Relaxed structures from a DFT study of a regular Si-Si bond near the interface of SiO2 on Si0.75Ge0.25(001) strained to Si

They can include metastable forms and reference structures, such as a clean host or a free molecule. Learned potentials proposed many of the starting structures, and made any amorphous part.

A reaction's end (Ge20H8O69Si113), relaxed in r2SCAN:
210
Lattice="10.8886 0 0 0 10.8886 0 0.5327 0.1803 30.2467" pbc="T T T"
O 2.832 8.225 0.138
O 8.345 2.737 0.235
Si 4.423 4.128 0.627
Si 1.673 7.129 0.576
Si 3.954 9.345 0.614
Si 1.301 1.31 0.693
Si 7.272 1.587 0.747
Si 7.471 7.405 0.747
Si 9.166 9.122 0.74
Si 9.455 3.81 0.826
Si 2.831 5.441 1.823
Si 2.852 0.074 1.949
Si 5.601 8.235 1.926
Si 5.709 2.793 2.042
Si 8.339 5.555 1.956
Si 0.12 8.229 1.956
Si 8.318 10.878 2.078
Si 0.07 2.645 2.158
Si 4.222 6.807 3.235
Si 4.238 1.435 3.31
Si 1.521 4.107 3.3
Si 1.496 9.59 3.32
Si 7.021 4.183 3.382
Si 9.722 6.837 3.362
Si 6.875 9.584 3.39
Si 9.636 1.316 3.495
Si 2.897 8.21 4.63
Si 2.901 2.799 4.689
Ge 0.166 5.448 4.745
Ge 5.556 5.485 4.718
Si 8.323 8.226 4.692
Ge 5.535 0.058 4.772
Si 8.339 2.794 4.76
Ge 0.154 10.866 4.808
Ge 1.544 1.435 6.125
Si 4.215 4.122 6.13
Ge 1.561 6.879 6.107
Ge 6.965 6.878 6.12
Si 4.181 9.537 6.12
Ge 6.958 1.451 6.154
Si 9.686 4.099 6.161
Si 9.643 9.531 6.157
Si 8.331 0.045 7.519
Si 0.154 2.767 7.534
Si 5.577 2.807 7.52
Si 2.899 5.495 7.515
Si 8.327 5.476 7.498
Si 0.148 8.218 7.498
Si 5.572 8.233 7.507
Si 2.871 10.918 7.506
Si 4.212 1.432 8.835
Si 9.669 6.869 8.831
Si 9.668 1.419 8.9
Si 1.539 4.12 8.859
Si 6.972 4.13 8.879
Si 4.234 6.873 8.894
Si 1.515 9.561 8.872
Si 6.957 9.577 8.858
Ge 5.569 0.071 10.21
Si 2.916 2.797 10.234
Ge 11.031 5.496 10.195
Si 8.317 8.209 10.208
Si 8.326 2.801 10.272
Ge 5.601 5.484 10.28
Si 2.893 8.249 10.266
Ge 11.028 10.906 10.276
Ge 1.574 1.431 11.639
Si 9.669 4.199 11.623
Ge 1.538 6.832 11.646
Si 9.629 9.517 11.627
Si 4.252 9.615 11.643
Ge 6.909 1.451 11.67
Si 4.242 4.115 11.683
Ge 6.994 6.879 11.698
Si 11.09 2.892 12.906
Si 10.971 8.143 12.989
Si 5.605 8.291 13.025
Si 8.256 10.876 12.96
Si 2.958 0.08 13.059
Si 5.564 2.82 13.14
Si 2.943 5.493 13.059
Si 8.351 5.492 13.109
Si 9.611 1.535 14.037
Si 1.533 9.492 14.195
Si 1.576 4.112 14.382
Si 4.265 6.956 14.395
Si 6.971 4.17 14.508
Si 9.677 6.855 14.518
Si 6.971 9.552 14.465
Si 4.237 1.45 14.556
Si 10.914 10.922 15.134
H 9.765 10.05 15.524
Si 8.375 2.657 15.677
Si 2.771 8.217 15.734
Ge 11.086 5.416 15.806
Si 2.995 2.97 15.922
Ge 5.717 5.739 15.861
Si 8.322 8.221 15.916
Ge 5.617 10.911 15.904
O 0.807 0.75 16.358
Si 10.057 3.619 16.962
Si 4.122 4.626 17.106
Si 4.002 9.616 17.117
Si 7.348 1.119 17.15
Si 1.721 6.629 17.153
Si 0.72 1.946 17.437
O 2.253 2.492 17.352
H 10.803 9.867 17.383
Ge 6.957 7.095 17.531
Si 9.375 9.557 17.506
O 2.941 5.645 17.681
O 8.45 10.912 17.706
H 3.116 10.566 17.847
H 9.585 3.977 18.307
O 6.757 1.985 18.403
O 4.944 3.964 18.353
O 0.9 7.298 18.407
Si 5.359 8.503 18.633
O 11.209 1.253 18.836
O 9.447 8.676 18.904
Si 6.236 3.348 19.103
O 7.476 4.388 19.202
Si 7.99 5.915 19.431
O 9.617 6.127 19.356
Si 10.489 7.502 19.364
O 5.947 9.783 19.503
O 4.715 7.478 19.755
Si 10.89 1.146 20.404
O 5.755 3.024 20.593
O 9.291 1.042 20.716
O 11.041 7.963 20.817
O 0.665 10.643 20.938
O 7.679 6.311 20.986
Si 5.622 10.322 21.004
O 4.631 0.702 21.067
O 0.592 2.476 21.075
O 3.192 2.858 21.293
Si 4.507 7.593 21.364
Si 4.666 2.262 21.499
O 1.537 4.87 21.689
O 2.98 7.18 21.696
Si 10.928 9.338 21.677
O 7.018 10.778 21.657
O 4.88 9.113 21.799
Si 8.579 0.156 21.883
Si 1.737 3.253 21.893
O 9.355 9.625 21.962
O 5.454 6.594 22.201
Si 6.961 6.07 22.42
Si 2.29 6.003 22.567
O 6.971 4.503 22.852
O 5.194 2.48 23.017
O 0.816 9.133 23.075
O 8.75 0.944 23.277
O 3.458 5.2 23.349
O 1.54 2.774 23.419
O 7.622 6.934 23.623
O 1.332 6.638 23.695
Si 6.196 3.462 23.832
H 2.006 3.227 24.13
Si 0.639 8 24.215
O 9.975 7.689 24.42
Si 8.111 1.196 24.73
O 7.212 2.54 24.682
O 5.344 4.342 24.893
Si 3.931 5.112 24.881
Si 8.547 7.188 24.925
O 7.216 10.787 25.15
O 4.073 6.579 25.531
O 2.761 4.219 25.569
O 1.268 8.51 25.597
O 9.345 1.443 25.746
O 8.705 5.787 25.738
O 7.962 8.345 25.909
O 5.448 8.841 25.946
H 2.768 10.522 25.968
Si 6.901 9.549 26.153
O 0.769 2.713 26.416
Si 4.554 7.666 26.634
Si 2.118 9.398 26.649
Si 10.165 2.245 26.877
Si 2.051 3.581 26.87
O 9.353 3.609 27.227
Si 8.976 5.189 27.218
O 3.254 8.396 27.269
O 3.137 2.625 27.584
O 5.309 4.17 27.648
O 5.416 6.846 27.746
O 6.952 10.186 27.65
O 1.666 4.806 27.841
O 1.127 9.986 27.788
O 10.205 6.04 27.883
O 5.404 1.467 27.951
O 10.357 1.199 28.107
O 7.623 5.381 28.075
Si 4.594 2.834 28.246
Si 6.037 5.465 28.326
Si 6.181 0.253 28.706
Si 0.593 5.57 28.772
Si 11.043 10.786 28.801
O 9.938 9.759 29.405
O 1.379 6.788 29.49
O 5.119 10.226 29.519
H 7.725 7.354 29.558
O 7.245 0.96 29.688
O 4.45 3.127 29.836
O 10.92 4.507 29.841
H 2.349 2.432 29.943
O 5.772 5.393 29.93
O 0.972 0.368 30.11

A reaction's end (Ge20H8O69Si113), relaxed in HSE06:
210
Lattice="10.8886 0 0 0 10.8886 0 0.5327 0.1803 30.2467" pbc="T T T"
O 2.826 8.192 0.176
O 8.328 2.713 0.273
Si 4.414 4.125 0.641
Si 1.669 7.097 0.611
Si 3.944 9.315 0.647
Si 1.29 1.273 0.718
Si 7.253 1.566 0.774
Si 7.467 7.38 0.782
Si 9.157 9.108 0.76
Si 9.445 3.779 0.854
Si 2.828 5.42 1.859
Si 2.826 0.03 1.982
Si 8.327 5.524 1.985
Si 0.104 8.199 1.975
Si 5.591 8.203 1.954
Si 5.683 2.769 2.057
Si 8.297 10.851 2.102
Si 0.057 2.605 2.182
Si 4.215 1.403 3.325
Si 1.512 4.069 3.319
Si 4.213 6.779 3.268
Si 7.002 4.148 3.402
Si 9.706 6.806 3.382
Si 1.475 9.547 3.352
Si 6.86 9.551 3.412
Si 9.619 1.279 3.522
Si 2.882 2.76 4.71
Ge 5.538 5.446 4.747
Si 2.878 8.171 4.658
Si 8.303 8.188 4.71
Si 8.316 2.756 4.778
Ge 0.148 5.407 4.759
Ge 0.128 10.819 4.842
Ge 5.511 10.912 4.787
Ge 1.524 1.396 6.15
Ge 1.541 6.832 6.128
Ge 6.95 6.84 6.145
Si 4.159 9.5 6.14
Ge 6.934 1.41 6.172
Si 4.194 4.077 6.155
Si 9.667 4.058 6.176
Si 9.613 9.475 6.189
Si 5.551 2.757 7.543
Si 2.872 5.445 7.536
Si 8.309 5.428 7.516
Si 5.546 8.195 7.524
Si 11.007 8.152 7.525
Si 2.848 10.871 7.528
Si 8.296 10.884 7.538
Si 11.017 2.725 7.554
Si 4.188 1.381 8.861
Si 9.638 1.367 8.906
Si 1.516 4.071 8.886
Si 6.953 4.082 8.89
Si 4.202 6.831 8.901
Si 9.655 6.792 8.872
Si 1.48 9.511 8.879
Si 6.922 9.534 8.886
Si 8.3 8.163 10.209
Si 2.884 2.74 10.255
Si 8.299 2.74 10.278
Ge 5.571 5.437 10.274
Ge 11.007 5.408 10.263
Si 2.848 8.199 10.267
Ge 5.53 10.911 10.257
Ge 10.994 10.855 10.284
Si 9.598 9.469 11.64
Ge 1.533 1.372 11.658
Ge 6.891 1.415 11.697
Si 4.218 4.066 11.679
Si 9.655 4.059 11.681
Ge 1.511 6.796 11.675
Ge 6.971 6.833 11.676
Si 4.167 9.568 11.665
Si 11.037 2.719 13.023
Si 10.934 8.108 13.015
Si 5.554 8.237 12.98
Si 8.225 10.819 12.976
Si 2.916 5.428 13.055
Si 8.319 5.417 13.061
Si 2.865 10.909 13.108
Si 5.53 2.782 13.15
Si 9.604 1.299 14.227
Si 1.434 9.455 14.299
Si 1.558 4.044 14.383
Si 4.273 6.883 14.354
Si 6.873 9.527 14.414
Si 4.177 1.419 14.546
Si 6.968 4.135 14.485
Si 9.615 6.775 14.464
Si 10.883 10.771 15.567
Si 8.368 2.651 15.672
Si 2.818 8.152 15.682
Ge 11.089 5.395 15.776
Ge 5.768 5.742 15.83
Si 8.251 8.211 15.789
Si 3.013 2.969 15.93
Ge 5.574 10.917 15.887
O 1.049 0.888 16.314
H 10.748 7.894 16.293
H 0.399 8.421 16.359
Si 10.065 3.62 16.951
Si 7.293 1.169 17.129
Si 4.199 4.599 17.064
Si 1.808 6.566 17.116
Si 3.96 9.607 17.081
Si 9.401 9.757 17.089
Si 0.795 2.018 17.442
O 2.303 2.631 17.426
Ge 6.928 7.18 17.5
O 3.021 5.598 17.636
O 8.355 10.91 17.628
H 3.02 10.53 17.772
O 5.019 3.983 18.326
H 9.618 4.019 18.297
O 6.803 2.03 18.424
O 1.094 7.195 18.442
O 9.965 8.98 18.43
Si 5.332 8.572 18.615
O 11.192 1.252 18.777
Si 6.314 3.416 19.094
O 7.54 4.484 19.148
O 9.582 6.434 19.196
Si 10.626 7.686 19.167
Si 8.006 6.034 19.384
O 5.921 9.867 19.454
O 4.756 7.548 19.768
Si 10.915 1.268 20.363
O 5.83 3.119 20.589
O 9.329 1.208 20.735
O 11.049 8.165 20.65
O 0.663 2.632 20.909
O 4.641 0.805 21.011
O 7.745 6.329 20.972
Si 5.634 10.426 20.951
O 0.696 10.805 20.968
O 3.25 2.987 21.244
Si 4.569 7.69 21.375
Si 4.707 2.359 21.456
O 1.592 4.988 21.647
Si 10.93 9.464 21.602
O 7.036 10.91 21.56
O 3.048 7.282 21.729
Si 8.588 0.269 21.839
Si 1.779 3.369 21.802
O 4.93 9.22 21.779
O 9.349 9.732 21.846
O 5.536 6.707 22.204
Si 7.024 6.127 22.413
Si 2.33 6.098 22.56
O 6.976 4.572 22.875
O 5.211 2.542 22.984
O 0.773 9.19 23.004
O 8.727 0.96 23.283
O 1.522 2.841 23.302
O 3.469 5.276 23.361
O 7.73 6.97 23.601
O 1.337 6.726 23.658
Si 6.196 3.511 23.828
H 1.962 3.255 24.049
Si 0.664 8.095 24.181
O 10.025 7.777 24.507
Si 8.084 1.219 24.731
O 7.2 2.571 24.668
O 5.323 4.355 24.897
Si 3.915 5.13 24.893
Si 8.591 7.239 24.943
O 7.181 10.82 25.166
O 1.375 8.657 25.497
O 2.735 4.226 25.552
O 4.056 6.578 25.575
O 9.316 1.462 25.747
O 8.741 5.841 25.761
O 7.949 8.385 25.9
O 5.437 8.838 25.967
H 2.838 10.625 26.111
Si 6.878 9.572 26.161
O 0.758 2.699 26.401
Si 4.54 7.671 26.665
Si 2.146 9.458 26.666
Si 10.152 2.248 26.873
Si 2.03 3.582 26.853
O 9.36 3.627 27.217
Si 8.976 5.206 27.23
O 3.241 8.411 27.285
O 3.122 2.643 27.578
O 5.303 4.163 27.665
O 6.914 10.199 27.661
O 1.619 4.789 27.83
O 5.394 6.844 27.776
O 1.083 9.967 27.777
O 10.184 6.039 27.944
O 5.362 1.461 27.999
O 10.34 1.193 28.094
O 7.605 5.383 28.059
Si 4.569 2.841 28.262
Si 6.025 5.46 28.339
Si 6.152 0.248 28.737
Si 0.58 5.541 28.804
Si 11.019 10.78 28.798
O 9.923 9.76 29.429
O 1.39 6.735 29.529
H 7.721 7.321 29.595
O 5.112 10.209 29.562
O 7.222 0.951 29.713
O 4.408 3.151 29.844
O 10.913 4.475 29.871
O 5.776 5.376 29.944
H 2.379 2.4 30
O 0.964 0.365 30.093

A reaction's end (Ge20H8O69Si113), relaxed in HSE06:
210
Lattice="10.8886 0 0 0 10.8886 0 0.5327 0.1803 30.2467" pbc="T T T"
O 2.84 8.215 0.167
O 8.342 2.736 0.266
Si 4.432 4.134 0.639
Si 1.683 7.118 0.598
Si 3.959 9.336 0.639
Si 1.306 1.296 0.707
Si 7.272 1.583 0.765
Si 7.483 7.401 0.777
Si 9.176 9.122 0.76
Si 9.455 3.804 0.851
Si 2.845 5.441 1.844
Si 5.608 8.229 1.946
Si 2.847 0.059 1.969
Si 8.343 5.549 1.982
Si 0.126 8.22 1.971
Si 5.707 2.788 2.053
Si 8.32 10.874 2.093
Si 0.076 2.634 2.168
Si 4.235 1.429 3.318
Si 1.529 4.098 3.308
Si 4.229 6.805 3.252
Si 1.498 9.577 3.337
Si 7.02 4.174 3.394
Si 9.726 6.833 3.377
Si 6.88 9.579 3.402
Si 9.638 1.312 3.506
Si 2.901 8.204 4.643
Si 2.904 2.793 4.697
Ge 5.558 5.479 4.73
Si 8.327 8.222 4.7
Ge 5.536 0.054 4.778
Si 8.341 2.79 4.767
Ge 0.172 5.44 4.751
Ge 0.154 10.859 4.817
Ge 1.545 1.431 6.132
Si 4.215 4.116 6.138
Ge 1.565 6.872 6.116
Ge 6.969 6.873 6.127
Si 4.183 9.533 6.127
Ge 6.96 1.446 6.16
Si 9.689 4.094 6.165
Si 9.643 9.525 6.165
Si 0.154 2.763 7.537
Si 5.579 2.802 7.523
Si 2.902 5.488 7.521
Si 8.331 5.469 7.5
Si 0.149 8.213 7.5
Si 5.574 8.23 7.51
Si 2.874 10.912 7.509
Si 8.332 10.928 7.523
Si 4.213 1.428 8.833
Si 9.67 6.865 8.83
Si 9.667 1.416 8.899
Si 1.54 4.115 8.86
Si 6.975 4.124 8.877
Si 4.234 6.87 8.893
Si 1.517 9.555 8.87
Si 6.959 9.572 8.858
Ge 5.57 0.068 10.207
Si 2.917 2.792 10.229
Ge 11.032 5.494 10.193
Si 8.318 8.204 10.203
Si 8.326 2.796 10.269
Ge 5.603 5.479 10.274
Si 2.892 8.245 10.263
Ge 11.027 10.901 10.27
Ge 1.574 1.424 11.632
Si 9.667 4.196 11.615
Ge 1.538 6.831 11.645
Si 9.629 9.513 11.62
Si 4.25 9.611 11.636
Ge 6.91 1.448 11.667
Si 4.241 4.11 11.673
Ge 6.993 6.875 11.691
Si 11.089 2.888 12.89
Si 2.947 5.488 13.049
Si 10.971 8.147 12.984
Si 5.601 8.288 13.013
Si 8.257 10.869 12.951
Si 5.561 2.818 13.131
Si 8.35 5.488 13.098
Si 2.958 10.963 13.051
Si 9.615 1.529 14.021
Si 1.538 9.492 14.191
Si 1.575 4.107 14.36
Si 4.266 6.95 14.382
Si 6.965 9.548 14.449
Si 4.232 1.449 14.541
Si 6.969 4.167 14.493
Si 9.67 6.857 14.501
Si 10.905 10.913 15.126
H 9.75 10.027 15.469
Si 8.372 2.651 15.649
Si 2.774 8.207 15.72
Ge 11.084 5.415 15.773
Si 2.984 2.965 15.904
Ge 5.717 5.736 15.85
Si 8.305 8.214 15.897
Ge 5.61 10.905 15.885
O 0.766 0.733 16.371
Si 10.048 3.624 16.927
Si 7.341 1.119 17.125
Si 4.113 4.619 17.087
Si 1.716 6.619 17.13
Si 4.002 9.606 17.105
O 2.237 2.478 17.321
H 10.778 9.864 17.348
Si 0.701 1.95 17.422
Ge 6.951 7.092 17.527
Si 9.352 9.55 17.48
O 2.932 5.636 17.657
O 8.433 10.905 17.678
H 3.11 10.555 17.825
O 4.941 3.961 18.33
H 9.566 4.001 18.263
O 6.754 1.994 18.369
O 0.884 7.287 18.374
Si 5.353 8.504 18.634
O 11.184 1.296 18.835
O 9.432 8.658 18.866
Si 6.23 3.347 19.082
O 7.468 4.387 19.189
Si 10.482 7.5 19.336
Si 7.988 5.908 19.429
O 9.613 6.125 19.355
O 5.931 9.788 19.498
O 4.72 7.484 19.762
Si 10.883 1.173 20.403
O 5.746 3.015 20.566
O 9.29 1.073 20.735
O 11.044 7.988 20.774
O 0.657 10.663 20.915
O 7.681 6.29 20.986
Si 5.618 10.328 20.998
O 4.623 0.704 21.063
O 0.598 2.492 21.078
O 3.193 2.866 21.292
Si 4.518 7.601 21.37
Si 4.664 2.263 21.485
Si 10.922 9.354 21.643
O 7.016 10.787 21.636
O 1.546 4.877 21.706
O 2.996 7.18 21.701
O 4.882 9.123 21.798
Si 8.574 0.162 21.878
Si 1.743 3.261 21.898
O 9.35 9.634 21.924
O 5.475 6.62 22.212
Si 6.974 6.073 22.426
Si 2.295 6.016 22.576
O 6.958 4.512 22.865
O 5.199 2.482 22.997
O 0.803 9.147 23.041
O 8.737 0.914 23.29
O 1.55 2.772 23.419
O 3.455 5.22 23.371
O 7.662 6.925 23.62
O 1.325 6.666 23.683
Si 6.186 3.458 23.829
H 1.996 3.228 24.137
Si 0.646 8.034 24.198
O 9.989 7.728 24.448
Si 8.102 1.193 24.736
O 7.204 2.533 24.668
O 5.324 4.314 24.898
Si 3.925 5.106 24.898
Si 8.565 7.202 24.933
O 7.205 10.794 25.178
O 2.748 4.223 25.581
O 4.085 6.564 25.557
O 1.306 8.567 25.553
O 9.336 1.458 25.744
O 8.736 5.809 25.753
O 7.953 8.353 25.905
O 5.445 8.835 25.97
H 2.801 10.556 26.023
Si 6.893 9.55 26.171
O 0.771 2.703 26.429
Si 4.552 7.659 26.654
Si 2.129 9.415 26.653
Si 10.162 2.244 26.879
Si 2.047 3.578 26.882
O 9.362 3.616 27.227
Si 8.987 5.197 27.228
O 3.244 8.389 27.27
O 3.142 2.635 27.594
O 5.323 4.164 27.665
O 6.937 10.185 27.668
O 5.406 6.84 27.77
O 1.112 9.975 27.783
O 1.651 4.792 27.857
O 10.207 6.037 27.914
O 5.394 1.465 27.986
O 10.346 1.186 28.097
O 7.625 5.39 28.067
Si 4.595 2.839 28.264
Si 6.043 5.462 28.337
Si 6.177 0.251 28.73
Si 0.594 5.56 28.798
Si 11.04 10.782 28.8
O 9.947 9.759 29.427
O 1.394 6.764 29.518
H 7.742 7.34 29.59
O 5.126 10.225 29.553
O 7.244 0.96 29.707
O 4.44 3.147 29.847
O 10.917 4.506 29.869
O 5.791 5.386 29.941
H 2.386 2.42 29.98
O 0.98 0.378 30.094
